Relaxed structures: R-3m Bi(01-12) on Fm-3m Pd(111)

3 cells of Bi(01-12) on 10 of Pd(111), with [01-1-1] along [1-21]; the film is strained by +1.5% and −0.4% in the plane and +0.1% along its normal. The learned potential PET-MAD placed the film on the substrate, for up to three pairs of terminations. DFT then relaxed up to 6 Å on each side of the interface, with the rest of the substrate held and the rest of the film rigid, and the same atoms of each slab alone.

The interface (Bi24Pd60), relaxed in r2SCAN+rVV10:
84
Lattice="0 4.7731 0 -13.7788 0 0 0 0 36" pbc="T T F"
Pd -12.398 0.795 6.569
Pd -9.642 0.795 6.569
Pd -6.887 0.795 6.569
Pd -4.131 0.795 6.569
Pd -1.375 0.795 6.569
Pd -13.776 3.182 6.569
Pd -11.02 3.182 6.569
Pd -8.265 3.182 6.569
Pd -5.509 3.182 6.569
Pd -2.753 3.182 6.569
Pd -11.022 1.588 8.825
Pd -8.266 1.588 8.825
Pd -5.511 1.588 8.825
Pd -2.755 1.588 8.825
Pd 0.001 1.588 8.825
Pd -12.4 3.974 8.825
Pd -9.644 3.974 8.825
Pd -6.888 3.974 8.825
Pd -4.133 3.974 8.825
Pd -1.377 3.974 8.825
Pd -11.023 0 11.052
Pd -8.267 0 11.052
Pd -5.512 0 11.052
Pd -2.756 0 11.052
Pd 0 0 11.052
Pd -12.401 2.387 11.052
Pd -9.645 2.387 11.052
Pd -6.889 2.387 11.052
Pd -4.134 2.387 11.052
Pd -1.378 2.387 11.052
Pd -12.402 0.804 13.273
Pd -9.641 0.795 13.297
Pd -6.885 0.8 13.279
Pd -4.128 0.801 13.284
Pd -1.377 0.795 13.292
Pd -13.776 3.186 13.283
Pd -11.018 3.188 13.284
Pd -8.266 3.182 13.292
Pd -5.512 3.19 13.278
Pd -2.752 3.18 13.295
Pd -11.027 1.598 15.516
Pd -8.244 1.59 15.537
Pd -5.504 1.614 15.517
Pd -2.751 1.599 15.548
Pd -0.003 1.601 15.529
Pd -12.393 4.004 15.517
Pd -9.64 3.988 15.548
Pd -6.892 3.99 15.53
Pd -4.136 3.984 15.519
Pd -1.356 3.977 15.54
Pd -9.637 2.308 17.744
Pd -13.761 0.059 17.836
Pd -5.516 0.075 17.762
Pd -6.873 2.443 17.829
Pd -4.122 2.373 17.844
Pd -12.404 2.458 17.756
Pd -2.748 4.694 17.755
Pd -1.383 2.351 17.86
Pd -8.273 4.739 17.869
Pd -11.011 4.76 17.851
Bi -2.849 1.22 20.047
Bi -9.741 3.59 20.045
Bi -12.088 1.189 20.065
Bi -7.454 1.199 20.141
Bi -5.209 3.558 20.06
Bi -0.554 3.57 20.136
Bi -9.708 0.971 23.158
Bi -5.108 0.979 23.172
Bi -0.524 0.974 23.184
Bi -12.007 3.744 23.198
Bi -7.403 3.75 23.213
Bi -2.82 3.749 23.203
Bi -9.707 1.33 26.392
Bi -5.114 1.33 26.392
Bi -0.521 1.33 26.392
Bi -12.003 3.367 26.411
Bi -7.41 3.367 26.411
Bi -2.817 3.367 26.411
Bi -9.707 1.027 29.438
Bi -5.114 1.027 29.438
Bi -0.521 1.027 29.438
Bi -12.005 3.796 29.481
Bi -7.412 3.796 29.481
Bi -2.819 3.796 29.481

The strained slab of R-3m Bi(01-12) alone (Bi24), relaxed in r2SCAN+rVV10:
24
Lattice="0 4.7731 0 -13.7788 0 0 0 0 23.04" pbc="T T F"
Bi -9.685 1.495 6.728
Bi -5.092 1.495 6.73
Bi -0.498 1.495 6.729
Bi -11.981 3.506 6.827
Bi -7.388 3.506 6.826
Bi -2.795 3.506 6.825
Bi -9.683 1.139 9.766
Bi -5.09 1.138 9.767
Bi -0.498 1.139 9.767
Bi -11.98 3.86 9.853
Bi -7.387 3.86 9.852
Bi -2.794 3.859 9.852
Bi -9.7 1.295 13.245
Bi -5.107 1.295 13.245
Bi -0.514 1.295 13.245
Bi -11.996 3.333 13.264
Bi -7.403 3.333 13.264
Bi -2.81 3.333 13.264
Bi -9.7 0.993 16.291
Bi -5.107 0.993 16.291
Bi -0.514 0.993 16.291
Bi -11.998 3.761 16.334
Bi -7.405 3.761 16.334
Bi -2.812 3.761 16.334
